Relaxed structures: Fm-3m PbS(111) on Fm-3m Rb2PtCl6(111)

6 cells of PbS(111) on 2 of Rb2PtCl6(111), with [1-21] along [10-1]; the film is strained by −4.5% and −4.5% in the plane and +5.4% along its normal. The learned potential PET-MAD placed the film on the substrate, for up to three pairs of terminations. DFT then relaxed up to 6 Å on each side of the interface, with the rest of the substrate held and the rest of the film rigid, and the same atoms of each slab alone.

The interface (48 Cl, 42 Pb, 8 Pt, 16 Rb and 42 S atoms), relaxed in r2SCAN+rVV10:
156
Lattice="6.9548 0 0 0 12.0461 0 0 0 60.48" pbc="T T F"
Cl 1.659 0.958 6.591
Cl 5.301 0.957 6.592
Cl 3.479 4.114 6.589
Cl 1.824 6.98 6.592
Cl 5.136 6.981 6.591
Cl 0.002 10.137 6.589
Rb 0.005 4.013 6.694
Rb 3.483 10.036 6.694
Pt 0.004 0.002 7.932
Pt 3.481 6.025 7.932
Cl 0.001 1.897 9.303
Cl 1.839 5.074 9.3
Cl 5.122 5.077 9.301
Cl 3.479 7.92 9.303
Cl 1.644 11.101 9.301
Cl 5.316 11.097 9.3
Rb 3.481 2.01 9.4
Rb 0.003 8.033 9.4
Rb 0 0 12.242
Rb 3.477 6.023 12.242
Cl 3.477 0.103 12.315
Cl 1.828 2.96 12.315
Cl 5.127 2.96 12.315
Cl 0 6.126 12.315
Cl 1.65 8.983 12.315
Cl 5.305 8.983 12.315
Pt 3.477 2.008 13.662
Pt 0 8.031 13.662
Cl 1.828 1.055 15.009
Cl 5.127 1.055 15.009
Cl 3.477 3.913 15.009
Cl 1.65 7.078 15.009
Cl 5.305 7.078 15.009
Cl 0 9.935 15.009
Rb 0 4.015 15.082
Rb 3.477 10.038 15.082
Rb 3.477 2.008 17.921
Rb 0 8.031 17.921
Cl 0 2.111 17.994
Cl 1.65 4.968 17.994
Cl 5.305 4.968 17.994
Cl 3.477 8.134 17.994
Cl 1.828 10.991 17.994
Cl 5.127 10.991 17.994
Pt 0 4.015 19.341
Pt 3.477 10.038 19.341
Cl 1.65 3.063 20.688
Cl 5.305 3.063 20.688
Cl 0 5.92 20.688
Cl 1.828 9.086 20.688
Cl 5.127 9.086 20.688
Cl 3.477 11.943 20.688
Rb 0 0 20.76
Rb 3.477 6.023 20.76
Cl 1.611 0.882 23.587
Cl 5.328 0.871 23.617
Rb 0.011 4.046 23.562
Cl 3.486 4.214 23.608
Rb 3.474 10.028 23.611
Cl 1.819 7.034 23.837
Cl 5.126 7.055 23.778
Cl 0.004 10.076 23.801
Pt 0.005 0 25.059
Pt 3.504 6.047 25.115
Rb 3.429 2.018 25.896
Cl 6.948 1.972 26.311
Cl 5.21 5.032 26.372
Cl 1.68 11.165 26.449
Cl 1.881 5.025 26.465
Cl 5.309 11.157 26.469
Cl 3.512 7.959 26.563
Rb 0.034 8.071 26.564
Pb 3.767 5.962 29.186
Pb 3.759 10.092 29.169
Pb 3.887 2.002 29.361
S 5.104 8.065 30.338
S 5.133 3.997 30.624
S 5.105 12.016 30.592
S 1.606 6.041 30.845
S 1.627 10.013 30.812
S 1.68 2.009 30.853
Pb 2.81 8.027 32.402
Pb 6.296 2.005 32.525
Pb 2.779 4.035 32.477
Pb 6.284 6.049 32.492
Pb 6.285 10.005 32.503
Pb 2.773 12.023 32.476
S 0.435 4.038 34.194
S 0.51 8.027 34.199
S 0.45 12.012 34.22
S 3.968 2.003 34.39
S 3.97 6.02 34.439
S 3.984 10.034 34.414
Pb 1.648 2.003 36.095
Pb 5.125 4.011 36.095
Pb 1.648 6.018 36.095
Pb 5.125 8.026 36.095
Pb 1.648 10.034 36.095
Pb 5.125 12.041 36.095
S 6.284 2.003 37.903
S 2.807 4.011 37.903
S 6.284 6.018 37.903
S 2.807 8.026 37.903
S 6.284 10.034 37.903
S 2.807 12.041 37.903
Pb 3.966 2.003 39.712
Pb 0.488 4.011 39.712
Pb 3.966 6.018 39.712
Pb 0.488 8.026 39.712
Pb 3.966 10.034 39.712
Pb 0.488 12.041 39.712
S 1.648 2.003 41.52
S 5.125 4.011 41.52
S 1.648 6.018 41.52
S 5.125 8.026 41.52
S 1.648 10.034 41.52
S 5.125 12.041 41.52
Pb 6.284 2.003 43.329
Pb 2.807 4.011 43.329
Pb 6.284 6.018 43.329
Pb 2.807 8.026 43.329
Pb 6.284 10.034 43.329
Pb 2.807 12.041 43.329
S 3.966 2.003 45.137
S 0.488 4.011 45.137
S 3.966 6.018 45.137
S 0.488 8.026 45.137
S 3.966 10.034 45.137
S 0.488 12.041 45.137
Pb 1.648 2.003 46.945
Pb 5.125 4.011 46.945
Pb 1.648 6.018 46.945
Pb 5.125 8.026 46.945
Pb 1.648 10.034 46.945
Pb 5.125 12.041 46.945
S 6.254 2.002 48.677
S 6.254 6.017 48.677
S 6.254 10.032 48.677
S 2.856 4.007 48.862
S 2.856 8.023 48.862
S 2.856 12.038 48.862
Pb 3.977 2 50.562
Pb 0.511 4.01 50.605
Pb 3.977 6.016 50.562
Pb 0.511 8.025 50.605
Pb 3.977 10.031 50.562
Pb 0.511 12.041 50.605
S 1.618 2.001 52.261
S 1.618 6.016 52.261
S 1.618 10.032 52.261
S 5.231 4.004 52.594
S 5.231 8.019 52.594
S 5.231 12.035 52.594
Pb 6.504 1.998 53.894
Pb 6.504 6.013 53.894
Pb 6.504 10.028 53.894

The strained slab of Fm-3m PbS(111) alone (42 Pb and 42 S atoms), relaxed in r2SCAN+rVV10:
84
Lattice="6.9548 0 0 0 12.0461 0 0 0 38.4" pbc="T T F"
Pb 3.753 2.009 6.9
Pb 3.754 6.024 6.9
Pb 3.754 10.04 6.9
S 5.065 0.002 8.14
S 5.065 4.016 8.14
S 5.065 8.032 8.141
S 1.631 2.01 8.507
S 1.632 6.025 8.508
S 1.632 10.041 8.508
Pb 2.777 0.003 10.132
Pb 2.777 4.018 10.132
Pb 2.777 8.033 10.132
Pb 6.262 2.009 10.187
Pb 6.262 6.024 10.187
Pb 6.262 10.04 10.187
S 0.446 0.001 11.844
S 0.446 4.017 11.844
S 0.445 8.032 11.843
S 3.961 2.009 12.085
S 3.961 6.024 12.085
S 3.961 10.04 12.085
Pb 5.116 0 13.773
Pb 1.639 2.008 13.773
Pb 5.116 4.015 13.773
Pb 1.639 6.023 13.773
Pb 5.116 8.031 13.773
Pb 1.639 10.038 13.773
S 2.798 0 15.581
S 6.275 2.008 15.581
S 2.798 4.015 15.581
S 6.275 6.023 15.581
S 2.798 8.031 15.581
S 6.275 10.038 15.581
Pb 0.48 0 17.39
Pb 3.957 2.008 17.39
Pb 0.48 4.015 17.39
Pb 3.957 6.023 17.39
Pb 0.48 8.031 17.39
Pb 3.957 10.038 17.39
S 5.116 0 19.198
S 1.639 2.008 19.198
S 5.116 4.015 19.198
S 1.639 6.023 19.198
S 5.116 8.031 19.198
S 1.639 10.038 19.198
Pb 2.798 0 21.007
Pb 6.275 2.008 21.007
Pb 2.798 4.015 21.007
Pb 6.275 6.023 21.007
Pb 2.798 8.031 21.007
Pb 6.275 10.038 21.007
S 0.48 0 22.815
S 3.957 2.008 22.815
S 0.48 4.015 22.815
S 3.957 6.023 22.815
S 0.48 8.031 22.815
S 3.957 10.038 22.815
Pb 5.116 0 24.623
Pb 1.639 2.008 24.623
Pb 5.116 4.015 24.623
Pb 1.639 6.023 24.623
Pb 5.116 8.031 24.623
Pb 1.639 10.038 24.623
S 6.245 2.006 26.355
S 6.245 6.022 26.355
S 6.245 10.037 26.355
S 2.848 4.012 26.54
S 2.848 8.027 26.54
S 2.848 12.043 26.54
Pb 3.968 2.005 28.24
Pb 3.968 6.02 28.24
Pb 3.968 10.036 28.24
Pb 0.502 -0.001 28.283
Pb 0.502 4.015 28.283
Pb 0.502 8.03 28.283
S 1.609 2.006 29.939
S 1.609 6.021 29.939
S 1.609 10.037 29.939
S 5.223 4.009 30.272
S 5.223 8.024 30.272
S 5.223 12.039 30.272
Pb 6.495 2.002 31.572
Pb 6.495 6.018 31.572
Pb 6.495 10.033 31.572
